Relaxed structures from a DFT study of H2 adsorbed on hydroxylated wurtzite ZnO(10-10), with 3.0 terminal OH, 3.0 bridging OH and 3.0 H2O per nm²

They can include metastable forms and reference structures, such as a clean host or a free molecule. Learned potentials proposed many of the starting structures, and made any amorphous part.

A slab (H34O80Zn64), relaxed in r2SCAN+rVV10 with the first 88 atoms held:
178
Lattice="12.9027 0 0 0 10.3924 0 0 0 31" pbc="T T F"
H 1.854 4.167 5.003
H 8.318 4.17 5.008
H 1.847 9.373 5
H 8.319 9.37 5.009
H 6.069 4.037 5.57
H 12.515 4.037 5.569
H 6.075 9.238 5.571
H 12.517 9.236 5.568
O 1.286 4.003 5.761
O 5.088 4.026 5.765
O 7.744 4.007 5.762
O 11.533 4.026 5.764
O 1.282 9.206 5.76
O 5.092 9.226 5.764
O 7.747 9.205 5.763
O 11.533 9.224 5.76
H 4.942 3.122 6.176
H 11.389 3.121 6.174
H 4.946 8.321 6.171
H 11.388 8.32 6.169
H 1.544 2.453 6.562
H 7.999 2.456 6.565
H 1.546 7.647 6.561
H 8.002 7.651 6.565
O 4.84 1.925 7.349
O 11.291 1.925 7.347
Zn 1.596 5.087 7.326
Zn 8.048 5.091 7.327
O 4.841 7.121 7.347
O 11.292 7.121 7.347
Zn 1.595 10.286 7.326
Zn 8.048 10.287 7.33
Zn 4.858 0.016 7.388
Zn 11.307 0.016 7.384
O 1.598 1.899 7.387
O 8.049 1.902 7.389
Zn 4.857 5.213 7.388
Zn 11.308 5.212 7.388
O 1.599 7.095 7.386
O 8.051 7.097 7.39
Zn 3.285 2.573 8.286
Zn 6.37 2.577 8.334
Zn 9.738 2.574 8.288
Zn 12.822 2.575 8.333
O 3.223 4.545 8.29
O 9.675 4.546 8.292
Zn 3.287 7.769 8.285
Zn 6.372 7.772 8.333
Zn 9.739 7.77 8.288
Zn 12.823 7.772 8.332
O 3.223 9.742 8.289
O 9.676 9.742 8.292
O 0.008 4.541 8.365
O 6.46 4.542 8.366
O 0.007 9.737 8.365
O 6.46 9.737 8.367
O 3.217 1.942 10.145
O 9.669 1.943 10.146
O 3.217 7.139 10.144
O 9.669 7.139 10.147
O 0 1.941 10.18
O 6.451 1.942 10.181
Zn 0.002 5.164 10.217
Zn 3.221 5.161 10.169
Zn 6.453 5.164 10.218
Zn 9.673 5.161 10.171
O 0 7.138 10.18
O 6.451 7.138 10.181
Zn 0.001 10.359 10.217
Zn 3.221 10.357 10.169
Zn 6.452 10.36 10.218
Zn 9.673 10.357 10.171
Zn 1.617 2.58 11.08
Zn 4.825 2.575 11.082
Zn 8.068 2.58 11.08
Zn 11.278 2.576 11.082
O 1.624 4.546 11.136
O 4.824 4.545 11.131
O 8.075 4.546 11.136
O 11.277 4.545 11.132
Zn 1.617 7.777 11.079
Zn 4.826 7.771 11.081
Zn 8.068 7.777 11.08
Zn 11.279 7.772 11.082
O 1.623 9.742 11.136
O 4.824 9.74 11.131
O 8.075 9.743 11.136
O 11.276 9.74 11.132
O 1.597 1.962 12.952
O 4.841 1.959 12.956
O 8.048 1.962 12.952
O 11.293 1.959 12.956
Zn 1.607 5.19 12.989
Zn 4.841 5.183 12.983
Zn 8.059 5.19 12.989
Zn 11.292 5.183 12.985
O 1.597 7.159 12.951
O 4.842 7.156 12.956
O 8.048 7.159 12.952
O 11.294 7.155 12.957
Zn 1.607 10.386 12.989
Zn 4.84 10.379 12.984
Zn 8.058 10.386 12.989
Zn 11.292 10.379 12.985
Zn 3.216 2.583 13.876
Zn 6.447 2.58 13.915
Zn 9.668 2.583 13.874
Zn 12.9 2.58 13.916
O 0.001 4.557 13.929
O 3.221 4.555 13.901
O 6.453 4.558 13.927
O 9.672 4.556 13.903
Zn 3.216 7.779 13.875
Zn 6.448 7.776 13.915
Zn 9.668 7.779 13.875
Zn 12.9 7.775 13.916
O 0.001 9.753 13.928
O 3.22 9.752 13.903
O 6.452 9.754 13.927
O 9.672 9.751 13.902
O 3.208 1.958 15.723
O 9.659 1.958 15.722
Zn 3.3 5.191 15.746
Zn 9.751 5.19 15.749
O 3.209 7.155 15.723
O 9.661 7.155 15.724
Zn 3.298 10.386 15.749
Zn 9.75 10.386 15.748
O 6.444 1.964 15.792
O 12.896 1.963 15.793
Zn 6.382 5.187 15.787
Zn 12.833 5.185 15.789
O 6.445 7.16 15.793
O 12.896 7.158 15.793
Zn 6.381 10.383 15.786
Zn 12.835 10.382 15.788
Zn 4.811 2.632 16.699
Zn 11.263 2.628 16.694
O 1.621 4.513 16.684
O 4.832 4.541 16.733
O 8.069 4.514 16.692
O 11.282 4.538 16.737
Zn 4.813 7.828 16.7
Zn 11.265 7.83 16.699
O 1.618 9.708 16.692
O 4.831 9.737 16.733
O 8.068 9.71 16.691
O 11.282 9.738 16.734
Zn 1.619 2.508 16.762
Zn 8.069 2.508 16.758
Zn 1.62 7.702 16.76
Zn 8.071 7.703 16.759
H 1.667 5.066 17.51
H 8.119 5.07 17.515
H 1.669 10.265 17.515
H 8.119 10.265 17.515
H 4.729 0.542 17.911
H 11.179 0.543 17.913
H 4.728 5.738 17.911
H 11.18 5.742 17.913
O 1.927 1.418 18.322
O 4.582 1.446 18.322
O 8.377 1.425 18.323
O 11.03 1.447 18.321
O 1.925 6.616 18.323
O 4.581 6.642 18.322
O 8.379 6.62 18.323
O 11.033 6.645 18.323
H 3.6 1.456 18.515
H 10.048 1.458 18.513
H 3.599 6.653 18.516
H 10.05 6.656 18.515
H 1.348 1.584 19.07
H 7.805 1.587 19.077
H 1.345 6.773 19.072
H 7.806 6.783 19.078
H 12.668 3.896 19.188
H 0.417 4.018 19.527

A slab (H34O80Zn64), relaxed in r2SCAN+rVV10 with the first 88 atoms held:
178
Lattice="12.9027 0 0 0 10.3924 0 0 0 31" pbc="T T F"
H 1.854 4.167 5.003
H 8.318 4.17 5.008
H 1.847 9.373 5
H 8.319 9.37 5.009
H 6.069 4.037 5.57
H 12.515 4.037 5.569
H 6.075 9.238 5.571
H 12.517 9.236 5.568
O 1.286 4.003 5.761
O 5.088 4.026 5.765
O 7.744 4.007 5.762
O 11.533 4.026 5.764
O 1.282 9.206 5.76
O 5.092 9.226 5.764
O 7.747 9.205 5.763
O 11.533 9.224 5.76
H 4.942 3.122 6.176
H 11.389 3.121 6.174
H 4.946 8.321 6.171
H 11.388 8.32 6.169
H 1.544 2.453 6.562
H 7.999 2.456 6.565
H 1.546 7.647 6.561
H 8.002 7.651 6.565
O 4.84 1.925 7.349
O 11.291 1.925 7.347
Zn 1.596 5.087 7.326
Zn 8.048 5.091 7.327
O 4.841 7.121 7.347
O 11.292 7.121 7.347
Zn 1.595 10.286 7.326
Zn 8.048 10.287 7.33
Zn 4.858 0.016 7.388
Zn 11.307 0.016 7.384
O 1.598 1.899 7.387
O 8.049 1.902 7.389
Zn 4.857 5.213 7.388
Zn 11.308 5.212 7.388
O 1.599 7.095 7.386
O 8.051 7.097 7.39
Zn 3.285 2.573 8.286
Zn 6.37 2.577 8.334
Zn 9.738 2.574 8.288
Zn 12.822 2.575 8.333
O 3.223 4.545 8.29
O 9.675 4.546 8.292
Zn 3.287 7.769 8.285
Zn 6.372 7.772 8.333
Zn 9.739 7.77 8.288
Zn 12.823 7.772 8.332
O 3.223 9.742 8.289
O 9.676 9.742 8.292
O 0.008 4.541 8.365
O 6.46 4.542 8.366
O 0.007 9.737 8.365
O 6.46 9.737 8.367
O 3.217 1.942 10.145
O 9.669 1.943 10.146
O 3.217 7.139 10.144
O 9.669 7.139 10.147
O 0 1.941 10.18
O 6.451 1.942 10.181
Zn 0.002 5.164 10.217
Zn 3.221 5.161 10.169
Zn 6.453 5.164 10.218
Zn 9.673 5.161 10.171
O 0 7.138 10.18
O 6.451 7.138 10.181
Zn 0.001 10.359 10.217
Zn 3.221 10.357 10.169
Zn 6.452 10.36 10.218
Zn 9.673 10.357 10.171
Zn 1.617 2.58 11.08
Zn 4.825 2.575 11.082
Zn 8.068 2.58 11.08
Zn 11.278 2.576 11.082
O 1.624 4.546 11.136
O 4.824 4.545 11.131
O 8.075 4.546 11.136
O 11.277 4.545 11.132
Zn 1.617 7.777 11.079
Zn 4.826 7.771 11.081
Zn 8.068 7.777 11.08
Zn 11.279 7.772 11.082
O 1.623 9.742 11.136
O 4.824 9.74 11.131
O 8.075 9.743 11.136
O 11.276 9.74 11.132
O 1.597 1.963 12.952
O 4.842 1.959 12.956
O 8.049 1.962 12.952
O 11.294 1.959 12.956
Zn 1.607 5.191 12.989
Zn 4.84 5.184 12.984
Zn 8.058 5.19 12.989
Zn 11.293 5.184 12.984
O 1.597 7.159 12.952
O 4.842 7.156 12.956
O 8.048 7.159 12.952
O 11.294 7.156 12.957
Zn 1.607 10.386 12.989
Zn 4.84 10.379 12.984
Zn 8.059 10.386 12.989
Zn 11.292 10.379 12.984
Zn 3.216 2.584 13.874
Zn 6.449 2.58 13.915
Zn 9.668 2.583 13.875
Zn 12.899 2.58 13.915
O 0.002 4.558 13.928
O 3.221 4.556 13.903
O 6.452 4.558 13.928
O 9.673 4.556 13.901
Zn 3.216 7.779 13.875
Zn 6.448 7.776 13.916
Zn 9.668 7.78 13.875
Zn 12.9 7.777 13.916
O 0.002 9.754 13.928
O 3.221 9.752 13.903
O 6.452 9.754 13.928
O 9.672 9.752 13.903
O 3.207 1.959 15.722
O 9.661 1.959 15.723
Zn 3.299 5.192 15.749
Zn 9.753 5.191 15.746
O 3.21 7.157 15.724
O 9.662 7.156 15.723
Zn 3.299 10.386 15.748
Zn 9.75 10.386 15.749
O 6.446 1.964 15.792
O 12.896 1.964 15.792
Zn 6.381 5.186 15.788
Zn 12.834 5.188 15.787
O 6.444 7.16 15.793
O 12.897 7.161 15.793
Zn 6.383 10.383 15.787
Zn 12.833 10.384 15.787
Zn 4.812 2.631 16.692
Zn 11.264 2.632 16.699
O 1.618 4.515 16.692
O 4.83 4.54 16.735
O 8.072 4.514 16.683
O 11.283 4.541 16.733
Zn 4.814 7.831 16.699
Zn 11.265 7.829 16.7
O 1.618 9.711 16.692
O 4.832 9.74 16.735
O 8.069 9.708 16.691
O 11.283 9.737 16.733
Zn 1.619 2.509 16.758
Zn 8.071 2.509 16.76
Zn 1.62 7.705 16.76
Zn 8.071 7.702 16.759
H 1.669 5.07 17.516
H 8.117 5.065 17.509
H 1.669 10.266 17.515
H 8.121 10.265 17.514
H 4.73 0.547 17.913
H 11.183 0.543 17.911
H 4.731 5.743 17.914
H 11.179 5.738 17.91
O 1.929 1.427 18.324
O 8.38 1.418 18.32
O 11.035 1.446 18.321
O 4.581 1.451 18.321
O 1.929 6.622 18.325
O 4.584 6.646 18.323
O 8.375 6.617 18.324
O 11.032 6.642 18.321
H 3.598 1.461 18.512
H 10.052 1.455 18.514
H 3.601 6.657 18.515
H 10.051 6.653 18.516
H 1.357 1.59 19.079
H 7.805 1.589 19.07
H 1.358 6.785 19.08
H 7.795 6.779 19.073
H 6.195 3.796 19.23
H 6.849 4.014 19.513

A slab (H34O80Zn64), relaxed in r2SCAN+rVV10 with the first 88 atoms held:
178
Lattice="12.9027 0 0 0 10.3924 0 0 0 31" pbc="T T F"
H 1.854 4.167 5.003
H 8.318 4.17 5.008
H 1.847 9.373 5
H 8.319 9.37 5.009
H 6.069 4.037 5.57
H 12.515 4.037 5.569
H 6.075 9.238 5.571
H 12.517 9.236 5.568
O 1.286 4.003 5.761
O 5.088 4.026 5.765
O 7.744 4.007 5.762
O 11.533 4.026 5.764
O 1.282 9.206 5.76
O 5.092 9.226 5.764
O 7.747 9.205 5.763
O 11.533 9.224 5.76
H 4.942 3.122 6.176
H 11.389 3.121 6.174
H 4.946 8.321 6.171
H 11.388 8.32 6.169
H 1.544 2.453 6.562
H 7.999 2.456 6.565
H 1.546 7.647 6.561
H 8.002 7.651 6.565
O 4.84 1.925 7.349
O 11.291 1.925 7.347
Zn 1.596 5.087 7.326
Zn 8.048 5.091 7.327
O 4.841 7.121 7.347
O 11.292 7.121 7.347
Zn 1.595 10.286 7.326
Zn 8.048 10.287 7.33
Zn 4.858 0.016 7.388
Zn 11.307 0.016 7.384
O 1.598 1.899 7.387
O 8.049 1.902 7.389
Zn 4.857 5.213 7.388
Zn 11.308 5.212 7.388
O 1.599 7.095 7.386
O 8.051 7.097 7.39
Zn 3.285 2.573 8.286
Zn 6.37 2.577 8.334
Zn 9.738 2.574 8.288
Zn 12.822 2.575 8.333
O 3.223 4.545 8.29
O 9.675 4.546 8.292
Zn 3.287 7.769 8.285
Zn 6.372 7.772 8.333
Zn 9.739 7.77 8.288
Zn 12.823 7.772 8.332
O 3.223 9.742 8.289
O 9.676 9.742 8.292
O 0.008 4.541 8.365
O 6.46 4.542 8.366
O 0.007 9.737 8.365
O 6.46 9.737 8.367
O 3.217 1.942 10.145
O 9.669 1.943 10.146
O 3.217 7.139 10.144
O 9.669 7.139 10.147
O 0 1.941 10.18
O 6.451 1.942 10.181
Zn 0.002 5.164 10.217
Zn 3.221 5.161 10.169
Zn 6.453 5.164 10.218
Zn 9.673 5.161 10.171
O 0 7.138 10.18
O 6.451 7.138 10.181
Zn 0.001 10.359 10.217
Zn 3.221 10.357 10.169
Zn 6.452 10.36 10.218
Zn 9.673 10.357 10.171
Zn 1.617 2.58 11.08
Zn 4.825 2.575 11.082
Zn 8.068 2.58 11.08
Zn 11.278 2.576 11.082
O 1.624 4.546 11.136
O 4.824 4.545 11.131
O 8.075 4.546 11.136
O 11.277 4.545 11.132
Zn 1.617 7.777 11.079
Zn 4.826 7.771 11.081
Zn 8.068 7.777 11.08
Zn 11.279 7.772 11.082
O 1.623 9.742 11.136
O 4.824 9.74 11.131
O 8.075 9.743 11.136
O 11.276 9.74 11.132
O 1.598 1.963 12.952
O 4.842 1.959 12.956
O 8.049 1.963 12.952
O 11.294 1.959 12.956
Zn 1.608 5.191 12.989
Zn 4.84 5.184 12.983
Zn 8.059 5.19 12.989
Zn 11.293 5.184 12.984
O 1.597 7.16 12.952
O 4.842 7.156 12.956
O 8.049 7.159 12.953
O 11.294 7.156 12.957
Zn 1.608 10.386 12.989
Zn 4.84 10.379 12.983
Zn 8.059 10.386 12.989
Zn 11.292 10.379 12.985
Zn 3.217 2.583 13.876
Zn 6.449 2.58 13.915
Zn 9.669 2.583 13.875
Zn 12.901 2.581 13.915
O 0.002 4.559 13.928
O 3.221 4.556 13.903
O 6.453 4.558 13.926
O 9.673 4.556 13.902
Zn 3.217 7.779 13.875
Zn 6.449 7.776 13.915
Zn 9.668 7.779 13.877
Zn 12.9 7.777 13.917
O 0.002 9.754 13.927
O 3.221 9.752 13.903
O 6.453 9.754 13.926
O 9.672 9.752 13.904
O 3.21 1.96 15.723
O 9.662 1.958 15.723
Zn 3.3 5.191 15.748
Zn 9.75 5.191 15.747
O 3.209 7.156 15.723
O 9.661 7.157 15.725
Zn 3.299 10.387 15.749
Zn 9.752 10.386 15.75
O 6.446 1.964 15.792
O 12.899 1.965 15.791
Zn 6.383 5.188 15.785
Zn 12.835 5.19 15.786
O 6.446 7.16 15.792
O 12.896 7.162 15.795
Zn 6.381 10.384 15.785
Zn 12.835 10.384 15.786
Zn 4.815 2.633 16.699
Zn 11.267 2.634 16.695
O 1.619 4.516 16.692
O 4.832 4.542 16.733
O 8.07 4.513 16.688
O 11.284 4.542 16.732
Zn 4.814 7.829 16.699
Zn 11.264 7.831 16.704
O 1.619 9.711 16.692
O 4.832 9.737 16.733
O 8.068 9.709 16.689
O 11.285 9.74 16.733
Zn 1.621 2.509 16.759
Zn 8.072 2.507 16.757
Zn 1.62 7.705 16.76
Zn 8.071 7.704 16.762
H 1.669 5.071 17.515
H 8.119 5.069 17.511
H 1.67 10.267 17.515
H 8.118 10.257 17.516
H 4.731 0.543 17.911
H 11.181 0.545 17.913
H 4.731 5.739 17.91
H 11.183 5.734 17.905
O 1.929 1.425 18.323
O 4.585 1.447 18.321
O 8.381 1.434 18.329
O 11.038 1.451 18.321
O 1.929 6.621 18.324
O 4.585 6.642 18.321
O 8.372 6.606 18.319
O 11.03 6.635 18.32
H 3.603 1.458 18.515
H 10.056 1.469 18.514
H 10.047 6.638 18.508
H 3.603 6.654 18.515
H 1.357 1.587 19.078
H 7.804 1.602 19.078
H 1.358 6.784 19.079
H 7.798 6.768 19.073
H 9.44 9.619 19.541
H 9.564 8.885 19.565
